Relaxed structures: amorphous SiO2/HfO2 with an oxide layer of 50% Na and 50% V

Each slab has the added oxide between SiO2 below and HfO2 above. Learned potentials melted, quenched and relaxed it. DFT then relaxed only its middle, for up to 12 steps.

A slab (Hf24Na4O108Si24V4), relaxed in r2SCAN:
164
Lattice="10.5 0 0 0 10.5 0 0 0 29" pbc="T T F"
O 5.676 0.878 5.125
O 5.989 3.707 5.257
O 4.788 8.552 5.34
O 7.83 5.786 5.532
O 5.156 6.067 5.887
Si 5.198 10.013 5.944
Si 5.959 2.256 6.007
Si 6.423 5.077 6.033
O -0.001 6.681 5.979
O 2.629 6.923 6.019
Si 4.192 7.309 6.247
O 2.158 2.069 6.401
O 1.403 4.589 6.396
Si 8.938 6.659 6.387
O 8.448 8.192 6.38
O 8.978 0.225 6.615
O 7.445 2.252 6.63
O 3.774 10.405 6.613
Si 1.363 6.176 6.719
O 10.113 2.678 6.923
O 6.44 9.789 6.965
O 4.737 2.256 7.107
Si 1.163 3.161 7.083
Si 3.377 1.341 7.197
Si 8.837 1.728 7.227
Si 8.029 9.513 7.173
O 6.666 4.734 7.627
O 4.245 7.67 7.844
O 8.926 6.031 7.898
O 1.363 6.406 8.347
O 6.693 7.176 8.468
O 1.645 3.34 8.638
Si 7.486 5.762 8.581
O 2.813 1.052 8.694
O 8.643 1.626 8.835
O 8.263 9.516 8.783
Si 5.213 7.354 9.085
Si 2.445 2.37 9.681
Si 8.274 0.325 9.783
O 4.821 5.926 9.808
Si 1.214 6.328 9.943
O 5.137 8.693 9.943
Na 2.816 9.582 9.861
O 7.812 5.078 10.027
O 3.668 3.343 10.154
O 10.38 5.513 10.253
O 1.209 7.867 10.549
O 6.875 0.208 10.575
Si 3.89 4.879 10.696
O 2.431 5.578 10.681
O 9.509 0.5 10.832
O 1.341 1.886 10.763
Si 9.142 4.768 10.937
O 4.192 0.419 11.008
Si 5.44 9.986 10.984
O 9.503 3.197 11.155
Si 10.329 1.803 11.396
O 4.513 4.759 12.178
Si 1.411 8.136 12.181
O 2.997 8.349 12.345
O 8.897 5.525 12.362
O 5.622 9.099 12.365
O 0.762 9.519 12.665
O 0.7 6.849 12.835
O 0.021 1.491 12.972
Si 4.384 8.481 13.224
Si 9.952 6.065 13.513
O 4.717 6.924 13.512
Na 6.996 6.251 13.609
Si 4.251 5.356 13.695
Si 0.197 0.08 13.762
O 2.789 4.971 14.169
O 9.076 7.167 14.333
O 9.275 9.956 14.26
O 10.403 4.812 14.373
O 4.259 9.294 14.586
Na 3.321 0.909 14.691
O 5.365 4.957 14.78
O 1.084 0.263 15.085
O 7.069 8.85 15.127
V 8.714 8.64 15.248
O 7.682 4.906 15.402
O 1.754 7.14 15.427
O 4.425 2.749 15.504
Hf 1.457 4.635 15.634
O 9.28 2.031 15.819
O 1.607 2.778 16.073
V 6.156 5.307 16.403
Hf 5.414 9.153 16.358
O 6.035 6.943 16.535
Hf 8.722 3.797 16.57
O 4.764 0.545 16.651
Hf 0.354 1.399 16.665
O 9.338 8.618 16.796
V 2.469 7.158 16.882
V 4.853 2.253 16.962
O 10.329 4.942 17.07
O 2.551 5.418 17.208
O 3.797 8.282 17.202
O 6.61 2.5 17.287
O 4.979 4.623 17.434
O 6.675 9.488 17.816
O 7.475 4.725 17.939
O 1.383 7.81 17.981
O 3.52 2.698 18.199
O 10.472 0.117 18.279
O 10.089 2.768 18.306
O 2.987 10.398 18.602
Hf 10.142 8.569 18.908
Hf 3.488 4.791 19.084
Hf 10.21 4.848 19.189
O 3.783 6.685 19.2
O 9.558 6.722 19.153
Hf 6.828 3.144 19.287
Hf 3.212 8.571 19.38
O 5.465 1.484 19.545
Hf 6.743 10.381 19.535
O 8.044 1.5 19.613
Na 7.176 6.565 19.66
Hf 3.352 1.343 19.75
Hf 10.118 1.342 19.801
O 1.576 4.533 19.828
O 5.127 4.064 20.05
O 8.572 9.338 19.999
O 8.569 4.027 20.096
O 1.333 8.926 20.121
O 5.02 9.251 20.085
O 1.488 1.827 20.156
O 3.27 0.136 21.682
O 6.769 0.139 21.683
O 10.262 0.141 21.684
O 3.271 5.385 21.682
O 6.768 5.389 21.681
O 10.262 5.389 21.682
O 3.274 2.86 21.874
O 6.774 2.862 21.879
O 10.274 2.864 21.879
O 3.275 8.11 21.875
O 6.775 8.113 21.88
O 10.273 8.114 21.879
Hf 1.524 3.976 22.166
Hf 5.024 3.977 22.166
Hf 8.523 3.979 22.169
Hf 1.525 9.226 22.166
Hf 5.025 9.227 22.167
Hf 8.523 9.23 22.171
Hf 3.274 1.39 23.266
Hf 6.774 1.392 23.269
Hf 10.273 1.393 23.268
Hf 3.274 6.64 23.264
Hf 6.774 6.64 23.268
Hf 10.273 6.643 23.267
O 1.521 0.097 23.636
O 5.024 0.097 23.639
O 8.519 0.1 23.643
O 1.521 5.347 23.634
O 5.024 5.346 23.637
O 8.519 5.349 23.641
O 1.526 2.538 23.692
O 5.022 2.539 23.693
O 8.525 2.542 23.695
O 1.526 7.788 23.692
O 5.023 7.788 23.693
O 8.525 7.791 23.695

A slab (Hf24Na4O108Si24V4), relaxed in r2SCAN:
164
Lattice="10.5 0 0 0 10.5 0 0 0 29" pbc="T T F"
O 0.797 4.043 5.349
O 8.543 4.627 5.325
O 10.306 6.548 5.347
O 1.223 1.496 5.356
O 3.434 2.932 5.641
O 5.775 4.204 5.586
O 0.224 9.252 5.685
Si 10.056 5 5.83
Si 1.808 2.898 5.965
Si 1.114 0.074 6.138
Si 7.151 4.893 6.149
O 6.842 6.506 6.181
O 2.092 7.518 6.177
Si 0.482 7.724 6.229
O 2.669 10.062 6.191
Si 4.738 3.371 6.543
O 4.549 8.046 6.487
Si 3.081 8.616 6.825
Si 5.918 7.465 7.118
O 5.706 2.26 7.314
O 0.391 0.531 7.506
O 10.038 4.964 7.461
O 1.788 3.089 7.603
O 7.397 4.171 7.596
O 6.677 8.809 7.6
O 8.363 1.619 7.691
O 4.088 4.281 7.74
O 0.072 7.45 7.805
Si 7.131 2.637 8.08
Si 9.507 0.617 8.313
O 5.611 6.534 8.411
O 2.691 8.867 8.39
O 8.942 9.605 8.418
Si 2.647 4.184 8.475
O 1.87 5.605 8.465
Si 0.286 5.98 8.485
Si 7.537 9.067 8.946
O 7.415 2.632 9.642
O 7.504 7.587 9.733
O 9.892 1.28 9.755
O 6.806 10.275 9.783
Si 6.307 6.408 9.882
Si 2.734 9.595 9.88
O 1.814 0.421 9.996
O 2.728 3.74 9.976
O 10.229 5.824 9.973
O 6.183 4.771 10.142
Na 0.349 3.51 10.181
O 4.244 10.08 10.159
Na 3.171 6.349 10.495
Si 5.572 0.351 10.7
Si 6.441 3.261 10.743
Si 0.472 0.755 10.832
O 5.351 1.994 10.783
O 2.131 8.608 11.082
O 5.388 6.907 11.154
Si 0.171 5.935 11.604
O 10.443 9.961 11.599
O 1.671 5.595 11.828
O 0.669 1.976 11.887
O 7.198 3.358 12.129
O 10.345 7.458 12.071
Na 2.918 3.821 12.196
O 9.703 4.782 12.221
Si 0.83 8.719 12.172
O 5.89 10.353 12.197
O 7.508 5.872 12.338
Si 6.035 6.444 12.635
Si 8.292 4.322 12.915
O 5.138 5.253 13.32
Si 0.12 2.279 13.426
O 9.121 2.78 13.522
O 5.923 7.777 13.555
O 1.194 9.073 13.708
V 5.801 9.53 13.741
O 1.161 3.463 13.941
O 0.527 1.022 14.363
O 7.736 4.597 14.457
O 4.326 10.038 14.497
O 5.712 2.726 14.586
O 7.017 10.021 14.644
V 5.998 4.315 14.658
Si 0.802 10.023 15.012
O 3.143 2.075 15.34
Na 7.577 1.633 15.58
V 1.785 3.27 15.571
V 3.83 0.609 15.94
O 10.006 9.657 15.872
O 2.559 4.654 15.993
O 2.19 10.053 15.951
O 5.709 4.899 16.176
O 5.444 0.575 16.487
O 0.617 3.116 16.766
O 3.417 0.922 17.687
O 7.702 3.32 17.744
O 7.693 8.537 17.712
O 7.844 0.561 17.792
O 0.762 8.403 17.817
O 4.247 3.443 17.942
O 0.689 5.571 17.938
O 7.784 5.817 17.896
O 4.222 8.895 17.894
Hf 9.501 9.647 17.896
O 0.627 0.488 17.971
O 4.204 5.995 17.997
Hf 9.375 4.598 18.136
Hf 6.127 9.756 18.056
Hf 5.998 4.553 18.199
Hf 2.638 4.725 18.159
Hf 2.299 9.697 18.201
Hf 7.745 1.907 19.294
O 2.242 3.074 19.346
Hf 4.142 1.992 19.354
O 9.594 3.051 19.376
Hf 0.699 7.106 19.381
Hf 7.725 7.207 19.369
Hf 4.25 7.354 19.433
Hf 0.673 1.764 19.461
O 9.468 8.279 19.52
O 5.838 0.548 19.616
O 5.992 3.025 19.622
O 6.031 8.364 19.617
O 2.43 8.292 19.686
O 9.432 5.735 19.839
O 5.992 5.816 19.843
O 2.441 0.513 19.891
O 9.4 0.526 19.858
O 2.441 5.798 19.874
O 0.679 1.679 21.505
O 4.185 1.675 21.5
O 7.69 1.676 21.5
O 0.689 6.931 21.514
O 4.195 6.93 21.506
O 7.689 6.929 21.509
O 0.686 4.405 21.703
O 4.189 4.402 21.691
O 7.689 4.401 21.7
O 7.689 9.648 21.702
O 0.684 9.651 21.706
O 4.185 9.65 21.699
Hf 2.435 0.268 21.989
Hf 5.937 0.264 21.983
Hf 9.435 0.268 21.99
Hf 2.439 5.521 21.99
Hf 5.939 5.519 21.988
Hf 9.436 5.521 21.996
Hf 0.685 2.933 23.09
Hf 4.187 2.933 23.082
Hf 7.686 2.928 23.087
Hf 0.686 8.184 23.099
Hf 4.188 8.181 23.093
Hf 7.687 8.181 23.096
O 2.435 1.64 23.457
O 5.938 1.637 23.452
O 9.433 1.637 23.463
O 2.44 4.081 23.512
O 5.934 4.078 23.513
O 9.434 4.08 23.52
O 2.445 6.889 23.464
O 5.938 6.886 23.465
O 9.436 6.888 23.471
O 2.436 9.332 23.52
O 5.936 9.33 23.516
O 9.434 9.332 23.524

A slab (Hf24Na4O108Si24V4), relaxed in r2SCAN:
164
Lattice="10.5 0 0 0 10.5 0 0 0 29" pbc="T T F"
O 5.078 5.465 5.223
O 4.267 8.167 5.169
O 4.216 2.88 5.297
O 3.462 0.288 5.412
O 9.48 2.924 5.609
O 1.594 2.156 5.691
O 6.843 3.628 5.661
Si 5.203 6.975 5.848
O 1.657 8.867 5.808
Si 5.261 3.991 5.922
Si 3.259 9.254 5.919
O 10.28 0.239 6.044
Si 3.172 1.799 5.968
O 6.788 7.422 5.95
O 8.656 5.58 6.132
Si 0.085 1.847 6.24
Si 8.335 3.964 6.236
O 9.494 8.159 6.18
Si 0.212 9.227 6.531
Si 8.275 7.118 6.612
O 4.516 6.729 7.288
O 4.916 3.97 7.535
O 3.715 9.208 7.49
O 3.427 1.845 7.579
O 0.013 2.103 7.842
O 8.313 3.641 7.816
O 0.502 9.185 8.15
O 8.092 7.309 8.232
Si 3.869 7.798 8.287
Si 4.4 2.756 8.508
Si 9.313 2.744 8.71
O 2.362 7.375 8.715
O 5.733 1.923 8.903
Si 0.943 8.043 9.237
O 10.322 6.871 9.327
O 8.378 1.652 9.396
O 10.244 3.719 9.598
Si 8.73 6.795 9.608
O 4.824 8.052 9.569
O 3.55 3.157 9.826
O 8.213 5.294 9.88
Si 6.904 1.839 10.057
O 0.898 8.71 10.724
O 6.967 3.248 10.898
Si 0.311 4.079 11.037
O 8.236 7.571 10.96
O 6.903 0.649 11.156
O 1.225 5.406 11.179
Si 4.511 8.055 11.16
Si 2.991 2.938 11.341
Si 7.952 4.48 11.251
O 3.485 6.821 11.326
O 9.588 0.088 11.53
O 1.339 2.869 11.466
O 3.837 9.458 11.565
O 9.435 4.17 11.922
O 3.576 1.577 11.965
Si 2.587 5.716 12.035
O 5.833 7.768 12.042
Si 0.286 9.575 11.966
O 3.403 4.298 12.134
O 7.096 5.447 12.214
Si 7.28 7.077 12.215
Si 8.143 0.527 12.27
Si 3.175 0.081 12.528
O 1.547 10.488 12.454
O 8.363 1.833 13.123
Na 0.098 1.921 13.247
O 7.806 9.767 13.227
O 10.226 8.762 13.278
O 2.172 6.318 13.467
O 8.002 7.326 13.632
Na 6.483 2.993 13.815
Si 8.754 8.723 14.044
O 3.653 10.363 14.029
O 6.005 0.817 14.64
O 1.442 1.676 15.006
O 2.559 3.996 14.95
V 2.274 5.628 15.099
V 4.7 0.332 15.446
Na 8.187 1.123 15.491
O 8.626 8.927 15.621
O 6.649 5.535 15.842
O 0.789 5.473 15.898
O 6.813 2.91 16.046
Na 6.59 7.74 16.017
O 3.508 6.263 16.078
V 1.53 0.483 16.23
O 4.144 1.753 16.263
O 9.765 2.602 16.374
Hf 1.047 3.39 16.386
O 0.069 10.189 16.391
O 2.771 9.869 16.459
O 5.282 9.6 16.572
V 6.646 4.292 16.892
O 1.596 1.655 17.567
Hf 9.3 9.247 17.712
O 5.095 4.339 17.838
O 2.535 4.104 17.863
O 7.947 7.643 17.919
O 8.398 0.648 17.993
O 8.054 4.353 17.997
O 10.452 7.58 17.992
O 0.014 4.269 18.141
Hf 3.767 5.905 18.115
O 2.661 7.67 18.139
Hf 4.051 2.449 18.186
Hf 4.069 9.194 18.233
Hf 9.205 2.592 18.388
Hf 9.311 5.99 18.537
O 5.215 7.223 18.508
O 3.506 0.553 18.663
O 5.792 1.904 18.766
O 0.386 9.747 19.134
O 5.678 9.549 19.454
Hf 1.702 0.727 19.63
Hf 7.023 0.656 19.604
Hf 6.847 7.804 19.618
Hf 1.298 7.851 19.574
O 0.316 2.314 19.664
Hf 1.421 4.181 19.674
O 0.333 5.992 19.916
O 2.892 2.584 20.014
O 2.929 5.737 19.965
O 8.198 9.345 19.976
O 8.166 2.283 20.078
O 8.094 6.182 20.067
O 2.743 9.31 20.11
O 1.679 0.678 21.719
O 6.929 0.675 21.72
O 1.679 4.176 21.721
O 6.926 4.177 21.721
O 1.679 7.677 21.719
O 6.929 7.673 21.719
O 4.207 0.677 21.92
O 9.459 0.674 21.919
O 4.207 4.18 21.919
O 9.457 4.171 21.92
O 4.208 7.678 21.918
O 9.457 7.675 21.917
Hf 3.096 2.428 22.204
Hf 8.346 2.423 22.205
Hf 3.095 5.929 22.204
Hf 8.346 5.924 22.204
Hf 3.096 9.426 22.204
Hf 8.347 9.425 22.204
Hf 0.435 0.673 23.307
Hf 5.682 0.675 23.307
Hf 0.432 4.172 23.307
Hf 5.681 4.177 23.308
Hf 0.432 7.673 23.306
Hf 5.684 7.675 23.306
O 1.73 2.424 23.677
O 4.536 2.429 23.732
O 6.977 2.425 23.676
O 9.789 2.422 23.732
O 1.73 5.927 23.678
O 4.539 5.929 23.731
O 6.981 5.928 23.679
O 9.79 5.923 23.729
O 1.73 9.425 23.677
O 4.538 9.426 23.731
O 6.979 9.428 23.676
O 9.789 9.423 23.731

A slab (Hf24Na4O108Si24V4), relaxed in r2SCAN:
164
Lattice="10.5 0 0 0 10.5 0 0 0 29" pbc="T T F"
O 6.141 0.869 5.152
O 5.346 5.989 5.33
O 4.824 8.987 5.273
O 8.602 1.873 5.439
O 6.362 3.542 5.379
O 3.577 0.885 5.773
Si 7.016 2.098 5.779
Si 4.957 0.007 5.88
O 0.947 1.643 5.913
O 10.083 3.88 5.902
Si 5.143 7.518 5.94
O 1.465 5.712 6.007
O 9.335 6.486 5.963
Si 9.977 2.309 6.248
Si 5.979 4.816 6.309
O 6.708 7.78 6.42
Si 10.425 5.354 6.458
Si 2.174 0.802 6.593
O 1.809 9.721 6.565
Si 7.979 6.825 6.838
O 3.753 7.246 6.803
O 7.331 5.355 7.028
Si 2.366 6.455 7.157
O 6.782 2.084 7.392
O 5.356 10.391 7.478
O 5.014 4.557 7.589
O 1.222 7.476 7.703
O 9.706 1.882 7.794
Si 1.21 9.049 7.912
O 10.347 5.186 8.074
Si 6.513 0.741 8.249
O 2.41 1.189 8.189
O 8.545 7.534 8.158
O 10.334 9.829 8.188
O 2.702 5.34 8.284
O 7.905 10.429 8.267
Si 9.359 0.531 8.629
Si 4.13 4.897 8.905
O 2.177 9.292 9.184
Si 2.467 0.327 9.592
O 6.184 1.185 9.747
Si 10.367 5.275 9.664
Si 8.45 7.374 9.741
O 4.073 3.561 9.825
O 4.538 6.101 9.955
O 8.885 5.836 10.128
O 9.355 0.934 10.197
O 0.289 3.843 10.295
O 0.925 6.328 10.322
O 6.98 7.792 10.252
O 3.858 0.301 10.354
O 9.5 8.394 10.441
O 1.365 0.812 10.652
Si 5.275 0.703 10.983
Si 10.435 0.907 11.403
Si 4.048 3.347 11.445
Si 4.354 6.253 11.586
O 5.932 9.872 11.635
Si 6.579 8.381 11.721
O 2.496 3.137 11.834
Si 0.93 3.549 11.776
O 4.964 2.061 11.866
Si 1.222 6.437 11.914
O 2.835 6.692 12.042
Si 9.583 8.619 12.049
O 4.63 4.717 12.138
O 5.427 7.312 12.205
O 0.036 2.285 12.284
O 10.129 10.118 12.342
O 0.823 4.978 12.572
O 0.249 7.577 12.584
O 8.015 8.422 12.552
O 7.601 1.394 13.019
Na 7.617 3.767 13.12
O 8.322 5.787 14.231
O 5.525 0.001 14.329
V 6.854 1.185 14.448
O 6.152 2.704 14.89
O 8.811 3.419 15.187
V 8.674 5.071 15.637
O 8.014 0.828 15.683
O 3.491 8.957 15.671
O 0.66 2.315 15.757
V 4.467 10.262 15.768
O 3.732 3.975 16.067
Na 1.49 7.82 16.122
O 3.518 1.176 16.18
O 10.135 5.724 16.316
Hf 9.384 2.041 16.605
Hf 5.495 3.538 16.648
O 7.083 5.004 16.616
Hf 2.242 2.749 16.697
O 5.6 10.133 17.019
O 10.453 0.245 17.476
O 9.351 3.682 17.89
O 1.749 4.236 18.05
O 5.425 2.117 18.137
O 1.449 6.97 18.22
O 8.373 1.489 18.349
Na 3.484 5.852 18.294
O 5.551 7.188 18.276
O 1.795 1.765 18.438
O 5.249 4.566 18.378
Hf 0.079 5.404 18.411
Na 3.673 0.584 18.494
O 8.789 6.569 18.496
Hf 6.876 5.766 18.572
Hf 6.658 0.425 18.692
V 0.637 0.268 18.977
O 2.089 9.767 18.977
O 7.513 9.21 19.243
O 5.109 10.066 19.658
Hf 8.777 2.888 19.817
O 10.363 9.326 19.817
O 7.218 4.171 19.882
Hf 1.674 8.019 19.874
Hf 5.379 8.205 19.942
Hf 1.93 3.168 19.985
Hf 5.16 3.18 19.988
Hf 8.836 7.968 19.965
O 0.024 4.1 20.069
O 3.492 4.332 20.193
O 0.057 1.454 20.279
O 3.537 7.343 20.311
O 6.953 1.628 20.414
O 3.587 1.832 20.426
O 0.075 6.788 20.412
O 7.027 6.903 20.442
O 1.796 2.823 22.069
O 5.29 2.825 22.067
O 8.798 2.822 22.066
O 1.795 8.072 22.064
O 5.29 8.075 22.064
O 8.798 8.073 22.061
O 1.799 0.296 22.259
O 5.298 0.3 22.258
O 8.799 0.298 22.26
O 1.801 5.545 22.26
O 5.298 5.549 22.259
O 8.8 5.547 22.254
Hf 0.05 6.664 22.547
Hf 7.05 6.664 22.545
Hf 0.05 1.414 22.552
Hf 3.548 1.417 22.552
Hf 7.049 1.415 22.55
Hf 3.548 6.666 22.55
Hf 8.8 4.081 23.647
Hf 1.798 9.328 23.649
Hf 5.297 9.331 23.648
Hf 8.799 9.327 23.647
Hf 1.799 4.079 23.653
Hf 5.298 4.082 23.65
O 0.049 2.787 24.022
O 3.547 2.789 24.023
O 7.047 2.79 24.018
O 0.048 8.036 24.016
O 3.546 8.039 24.02
O 7.048 8.038 24.013
O 0.047 5.23 24.076
O 3.551 5.232 24.08
O 7.051 5.23 24.074
O 0.049 10.477 24.078
O 3.549 10.481 24.078
O 7.048 10.479 24.077

A slab (Hf24Na4O108Si24V4), relaxed in r2SCAN:
164
Lattice="10.5 0 0 0 10.5 0 0 0 29" pbc="T T F"
O 1.266 4.502 5.331
O 0.423 7.21 5.439
O 9.204 5.132 5.508
O 2.024 1.841 5.656
O 6.231 4.824 5.696
O 1.295 9.807 5.724
O 7.524 7.031 5.764
O 6.347 9.361 5.845
Si 0.225 5.643 5.895
O 9.134 9.117 5.879
O 3.734 3.728 6.04
Si 7.704 5.474 6.102
Si 2.143 3.384 6.16
Si 0.193 8.676 6.164
O 3.873 10.435 6.248
Si 7.675 8.526 6.326
Si 2.305 0.413 6.39
Si 4.957 4.532 6.724
Si 5.14 9.681 6.921
O 4.251 5.845 7.362
O 0.579 5.734 7.489
O 1.551 3.405 7.702
O 7.866 5.01 7.651
O 4.654 8.32 7.66
O 0.396 8.59 7.756
O 5.615 3.677 7.941
O 2.048 0.667 7.973
O 7.579 8.41 7.951
O 5.914 10.472 8.122
O 7.849 2.363 8.39
Si 4.088 7.032 8.45
Si 7.139 3.821 8.47
Si 1.022 4.642 8.613
O 2.556 7.418 8.8
Si 7.001 9.549 8.946
Si 1.189 8.236 9.104
Si 1.329 0.687 9.41
O 10.327 1.364 9.439
O 8.243 10.453 9.415
Si 8.686 1.506 9.53
O 10.364 4.168 9.732
O 4.781 6.479 9.786
O 2.069 4.896 9.883
O 1.356 9.638 9.917
O 7.079 4.443 9.967
O 0.283 7.29 9.978
O 2.401 1.481 10.305
O 6.33 8.917 10.266
O 8.042 2.002 10.928
O 8.626 6.521 10.944
Si 0.918 4.46 11.03
O 4.646 0.211 11.175
Si 7.583 5.355 11.207
Si 3.553 1.409 11.436
Si 4.788 6.492 11.4
Si 10.109 7.013 11.419
Si 5.374 9.308 11.504
O 4.044 2.9 11.694
O 6.3 6.131 11.844
O 4.346 8.051 11.76
O 0.424 5.687 11.945
O 1.218 3.27 12.103
Si 7.585 2.768 12.307
O 8.208 4.272 12.251
O 3.901 5.44 12.258
Na 8.867 10.068 12.434
O 10.11 8.188 12.461
O 0.232 0.861 12.743
O 2.805 0.878 12.8
O 6.301 9.345 12.838
O 6.091 2.948 12.883
V 1.367 1.858 13.23
V 4.558 3.992 13.159
O 8.25 1.71 13.325
Na 2.5 8.96 13.447
O 3.34 3.465 14.233
O 5.468 4.905 14.401
Na 9.486 7.464 14.436
Si 5.992 8.943 14.407
O 9.75 3.271 14.746
O 4.508 8.462 14.743
Si 8.832 1.954 14.813
O 0.608 5.684 14.927
O 1.494 1.631 14.976
O 7.105 7.904 14.968
O 6.249 10.427 15.104
O 9.487 0.544 15.193
O 8.507 5.533 15.313
O 7.494 2.359 15.716
V 10.057 4.812 15.741
Hf 6.552 5.979 15.712
O 2.298 9.447 15.753
V 6.157 1.33 16.119
O 4.651 2.054 16.195
O 10.288 8.669 16.191
Hf 2.755 2.981 16.262
Hf 0.676 10.496 16.258
O 0.787 3.581 16.687
Hf 3.646 8.323 16.718
Na 8.079 9.296 16.705
O 5.256 7.091 16.942
O 10.036 5.816 17.429
O 6.88 5.292 17.499
O 6.547 0.652 17.582
O 2.146 1.453 17.571
O 3.24 4.274 17.641
O 2.369 6.999 17.601
O 9.884 0.824 17.706
Hf 0.367 7.679 17.817
O 4.048 9.595 18.197
Hf 0.293 2.592 18.384
O 1.209 9.484 18.433
O 9.076 3.42 18.747
O 9.272 8.501 18.731
Hf 6.134 6.546 18.861
O 6.463 8.503 18.92
Hf 2.545 5.468 19.1
Hf 2.659 0.248 19.178
O 1.052 4.079 19.448
Hf 9.56 5.189 19.362
Hf 6.02 10.318 19.367
Hf 9.651 10.26 19.398
O 4.319 6.268 19.738
O 0.778 6.568 19.712
O 7.864 0.61 19.808
O 4.398 1.036 19.846
O 7.912 6.237 19.838
O 0.825 1.138 19.867
O 2.621 5.1 21.467
O 6.124 5.091 21.47
O 9.62 5.095 21.467
O 2.616 10.346 21.467
O 6.122 10.342 21.472
O 9.612 10.345 21.47
O 2.621 2.37 21.669
O 6.121 2.367 21.675
O 9.619 2.37 21.671
O 2.619 7.622 21.653
O 6.118 7.616 21.66
O 9.616 7.62 21.657
Hf 0.867 6.505 21.945
Hf 0.868 1.256 21.956
Hf 4.369 1.256 21.963
Hf 7.87 1.253 21.964
Hf 4.367 6.503 21.951
Hf 7.868 6.501 21.951
Hf 2.617 9.086 23.046
Hf 9.617 9.084 23.049
Hf 2.621 3.842 23.053
Hf 6.123 3.838 23.057
Hf 9.623 3.841 23.055
Hf 6.119 9.084 23.051
O 0.87 5.131 23.418
O 4.368 5.129 23.423
O 7.873 5.128 23.425
O 0.864 10.375 23.421
O 4.364 10.374 23.425
O 7.866 10.372 23.43
O 0.872 2.69 23.484
O 4.37 2.69 23.489
O 7.872 2.688 23.492
O 0.869 7.935 23.473
O 4.365 7.934 23.477
O 7.868 7.932 23.477

A slab (Hf24Na4O108Si24V4), relaxed in r2SCAN:
164
Lattice="10.5 0 0 0 10.5 0 0 0 29" pbc="T T F"
O 4.432 2.27 5.157
O 1.666 3.479 5.274
O 6.175 0.134 5.442
O 9.395 3.806 5.501
O 7.003 2.709 5.575
O 8.606 9.774 5.826
Si 5.783 1.675 5.884
Si 3.135 2.977 5.89
O 7.207 5.324 6.117
O 6.801 7.912 6.099
O 0.163 8.031 6.149
Si 0.353 3.848 6.225
Si 7.929 3.869 6.228
Si 7.053 9.508 6.269
O 0.58 0.2 6.382
O 3.737 4.37 6.455
O 2.503 6.864 6.602
Si 10.016 9.482 6.565
O 0.433 5.36 6.842
O 2.725 1.775 6.895
Si 6.63 6.561 7.004
Si 0.928 6.899 7.055
Si 3.577 5.791 7.201
O 5.041 6.431 7.293
Si 1.262 1.297 7.385
O 0.365 2.667 7.372
O 5.627 1.62 7.518
O 8.175 3.65 7.814
O 6.676 9.743 7.841
O 9.646 9.429 8.133
O 7.392 6.573 8.448
Si 6.426 0.661 8.576
O 2.892 5.455 8.632
O 0.65 7.372 8.61
O 1.536 0.612 8.814
O 7.923 1.244 8.839
Si 7.882 2.883 9.153
O 10.365 4.356 9.242
Si 10.146 8.467 9.307
O 6.358 3.456 9.373
O 5.456 1.094 9.905
Si 7.333 7.268 9.904
O 3.238 9.169 9.895
O 5.962 8.165 9.957
O 8.799 8.007 10.095
Si 1.915 10.166 10.149
Si 3.307 5.186 10.178
Si 5.371 2.708 10.377
O 4.076 3.73 10.45
O 0.589 9.217 10.386
Si 0.376 4.928 10.537
O 8.49 3.072 10.638
O 4.016 6.595 10.592
Si 4.415 8.181 10.562
O 1.907 4.991 10.989
O 7.359 6.176 11.103
O 2.01 0.479 11.577
O 9.947 5.555 11.66
O 6.073 2.744 11.876
O 4.636 8.855 11.997
Si 7.729 2.899 12.07
Si 8.42 5.743 12.267
O 1.784 7.216 12.655
Na 10.29 8.287 12.73
O 8.38 1.707 12.836
O 7.932 4.306 12.874
O 7.052 10.007 12.859
Si 1.423 0.649 13.137
Si 5.724 9.147 13.15
O 10.396 0.172 13.251
O 3.831 5.639 13.257
O 8.671 6.757 13.441
O 1.66 2.234 13.591
Na 4.616 3.589 13.591
O 6.154 7.683 13.731
V 8.545 0.146 13.834
V 2.553 6.449 13.856
O 4.826 9.942 14.241
O 2.282 10.252 14.195
O 1.438 5.059 14.473
O 8.864 8.983 14.464
V 7.538 7.719 14.841
O 3.114 7.811 14.932
V 1.616 3.388 14.98
Si 3.445 9.417 14.964
O 8.026 0.816 15.186
Na 9.3 5.016 15.32
O 7.573 6.363 15.729
O 3.077 3.224 15.807
O 0.262 3.136 15.934
Na 5.891 0.393 16.066
O 6.844 8.811 16.061
O 3.79 9.714 16.505
O 5.289 1.902 17.797
O 8.676 4.406 17.774
O 5.268 4.456 17.81
O 1.73 1.944 17.949
O 8.664 1.948 17.934
O 1.714 4.431 17.853
O 8.867 7.142 17.928
O 1.665 7.179 17.878
O 8.839 9.629 17.905
O 1.549 9.666 17.912
O 5.18 7.466 17.95
Hf 7.164 8.319 17.995
Hf 3.29 8.445 18.044
Hf 10.476 3.192 18.15
Hf 3.435 3.29 18.087
Hf 6.974 3.293 18.277
Hf 10.469 8.504 18.389
O 6.7 9.977 19.092
Hf 5.201 5.915 19.342
O 3.608 9.964 19.349
Hf 1.702 0.575 19.375
Hf 8.695 0.563 19.35
Hf 5.175 0.741 19.448
Hf 1.727 5.798 19.384
Hf 8.74 5.768 19.4
O 10.455 4.644 19.609
O 3.501 4.707 19.57
O 6.962 4.686 19.692
O 10.446 1.934 19.809
O 3.486 2.02 19.819
O 3.42 7.215 19.832
O 7.012 7.195 19.802
O 10.443 9.94 19.809
O 6.946 1.965 19.88
O 10.491 7.17 19.914
O 1.715 0.805 21.52
O 5.216 0.809 21.52
O 8.722 0.805 21.521
O 1.714 6.055 21.521
O 5.213 6.058 21.519
O 8.722 6.057 21.521
O 1.714 3.334 21.717
O 5.211 3.336 21.713
O 8.712 3.334 21.718
O 1.711 8.583 21.72
O 5.211 8.585 21.717
O 8.708 8.583 21.719
Hf 3.462 2.222 22.004
Hf 6.961 2.224 22.005
Hf 10.463 2.22 22.004
Hf 3.46 7.473 22.006
Hf 6.959 7.472 22.007
Hf 10.46 7.471 22.007
Hf 1.714 4.807 23.105
Hf 5.212 4.808 23.104
Hf 8.715 4.807 23.105
Hf 1.712 10.058 23.106
Hf 5.211 10.058 23.105
Hf 8.712 10.057 23.106
O 3.461 0.853 23.477
O 6.963 0.852 23.475
O 10.464 0.851 23.478
O 3.464 3.661 23.53
O 6.96 3.662 23.53
O 10.463 3.661 23.528
O 3.462 6.103 23.478
O 6.963 6.101 23.476
O 10.464 6.102 23.48
O 3.462 8.913 23.531
O 6.957 8.911 23.533
O 10.459 8.911 23.53
